Relaxed crystal structures

ZrO2 (Fm-3m), relaxed in r2SCAN+rVV10:
{"group": "Fm-3m", "cell": {"a": 5.079}, "sites": [["Zr", "4a", 0, 0, 0], ["O", "8c", 0.25, 0.25, 0.25]]}

ZrO (Fm-3m), relaxed in r2SCAN+rVV10:
{"group": "Fm-3m", "cell": {"a": 4.563}, "sites": [["Zr", "4a", 0, 0, 0], ["O", "4b", 0.5, 0.5, 0.5]]}

BaSrZr2O6 (Fm-3m), relaxed in r2SCAN+rVV10:
{"group": "Fm-3m", "cell": {"a": 8.333}, "sites": [["Ba", "4a", 0, 0, 0], ["Sr", "4b", 0.5, 0.5, 0.5], ["Zr", "8c", 0.25, 0.25, 0.25], ["O", "24d", 0, 0.25, 0.25]]}

Zr7N8 (Fm-3m), relaxed in r2SCAN+rVV10:
{"group": "Fm-3m", "cell": {"a": 9.104}, "sites": [["Zr", "4b", 0.5, 0.5, 0.5], ["Zr", "24d", 0, 0.25, 0.25], ["N", "8c", 0.25, 0.25, 0.25], ["N", "24e", 0.2594, 0, 0]]}
